Relaxed structures: Pm-3m BaMoO3(100) on Pm-3m ScRh3(100)

1 cell of BaMoO3(100) on 1 of ScRh3(100), with [001] along [010]; the film is strained by −3.5% and −3.5% in the plane and +3.1% along its normal. The learned potential PET-MAD placed the film on the substrate, for up to three pairs of terminations. DFT then relaxed up to 6 Å on each side of the interface, with the rest of the substrate held and the rest of the film rigid, and the same atoms of each slab alone.

The interface (3 Ba, 3 Mo, 9 O, 9 Rh and 3 Sc atoms), relaxed in r2SCAN+rVV10:
27
Lattice="3.8909 0 0 0 3.8909 0 0 0 35.84" pbc="T T F"
Rh 0.002 1.945 6.856
Rh 1.948 3.884 6.857
Sc 0.002 0.002 8.708
Rh 1.946 1.944 8.682
Rh 0.002 1.944 10.629
Rh 1.946 3.887 10.629
Rh 1.946 1.943 12.565
Sc 0.001 3.889 12.575
Rh 0 1.944 14.501
Rh 1.946 3.889 14.53
Sc 0 3.889 16.334
Rh 1.945 1.944 16.528
O 0 3.89 18.542
Mo 1.945 3.89 18.536
O 1.945 1.944 18.559
Ba 3.89 1.945 20.631
O 1.944 3.89 20.66
O 3.89 3.89 22.75
Mo 1.944 0 22.758
O 1.944 1.945 22.751
O 1.945 0.002 24.827
Ba 3.888 1.944 24.84
O 1.949 1.944 26.942
O 0.001 3.89 26.941
Mo 1.946 3.89 26.924
Ba 0.003 1.945 28.973
O 1.946 3.89 29.004

The strained slab of Pm-3m BaMoO3(100) alone (3 Ba, 3 Mo and 9 O atoms), relaxed in r2SCAN+rVV10:
15
Lattice="3.8909 0 0 0 3.8909 0 0 0 24" pbc="T T F"
O 3.887 0 6.792
O 1.942 1.945 6.792
Mo 1.942 0 6.877
Ba 3.887 1.945 8.785
O 1.942 0 8.878
O 3.887 0 10.947
O 1.941 1.945 10.947
Mo 1.942 0 10.959
O 1.942 0.002 13.01
Ba 3.885 1.944 13.024
O 1.946 1.944 15.125
Mo 1.943 3.89 15.108
O 3.889 3.89 15.124
Ba 0 1.945 17.157
O 1.943 3.89 17.187

The interface (3 Ba, 3 Mo, 9 O, 9 Rh and 3 Sc atoms), relaxed in r2SCAN+rVV10:
27
Lattice="3.8909 0 0 0 3.8909 0 0 0 35.84" pbc="T T F"
Sc 0.003 0.001 6.89
Rh 1.947 1.946 6.917
Rh 1.946 0 8.8
Rh 0 1.946 8.8
Sc 3.889 0.003 10.745
Rh 1.944 1.947 10.727
Rh 1.944 0.001 12.656
Rh 3.889 1.947 12.656
Sc 3.889 0.001 14.625
Rh 1.943 1.945 14.566
Rh 1.943 0.003 16.528
Rh 3.889 1.947 16.528
Mo 1.942 1.944 18.462
O 3.887 1.943 18.628
O 1.941 3.888 18.629
O 1.941 1.942 20.596
Ba 3.886 3.888 20.596
Mo 1.941 1.943 22.698
O 3.887 1.943 22.702
O 1.941 3.889 22.702
O 1.942 1.945 24.771
Ba 3.885 3.887 24.785
Mo 1.944 1.943 26.869
O 3.889 1.943 26.885
O 1.946 3.887 26.886
O 1.943 1.943 28.948
Ba 0 3.889 28.917

The interface (3 Ba, 3 Mo, 9 O, 9 Rh and 3 Sc atoms), relaxed in r2SCAN+rVV10:
27
Lattice="3.8909 0 0 0 3.8909 0 0 0 36" pbc="T T F"
Sc 0.003 0.001 6.514
Rh 1.947 1.946 6.54
Rh 1.946 0 8.424
Rh 0 1.946 8.424
Sc 3.889 0.003 10.369
Rh 1.944 1.947 10.351
Rh 1.944 0.001 12.288
Rh 3.89 1.947 12.288
Sc 3.889 0.001 14.221
Rh 1.944 1.946 14.184
Rh 1.943 0 16.099
Rh 3.889 1.946 16.099
Ba 3.881 3.888 18.854
O 1.935 1.942 19.359
Mo 1.935 1.942 21.25
O 3.881 1.942 21.302
O 1.935 3.887 21.302
Ba 3.88 3.887 23.31
O 1.935 1.942 23.383
Mo 1.935 1.942 25.398
O 3.881 1.942 25.421
O 1.937 3.886 25.422
O 1.936 1.939 27.503
Ba 3.878 3.886 27.525
Mo 1.935 1.944 29.477
O 3.88 1.941 29.562
O 1.937 3.886 29.563

The strained slab of Pm-3m BaMoO3(100) alone (3 Ba, 3 Mo and 9 O atoms), relaxed in r2SCAN+rVV10:
15
Lattice="3.8909 0 0 0 3.8909 0 0 0 24" pbc="T T F"
O 1.933 1.941 6.769
Ba 3.879 3.887 6.784
Mo 1.934 1.942 8.832
O 3.879 1.942 8.842
O 1.934 3.887 8.842
Ba 3.879 3.887 10.929
O 1.933 1.941 10.989
Mo 1.933 1.942 13.022
O 3.88 1.942 13.045
O 1.936 3.886 13.046
O 1.934 1.939 15.127
Ba 3.877 3.885 15.149
Mo 1.933 1.944 17.1
O 3.878 1.941 17.186
O 1.936 3.886 17.187
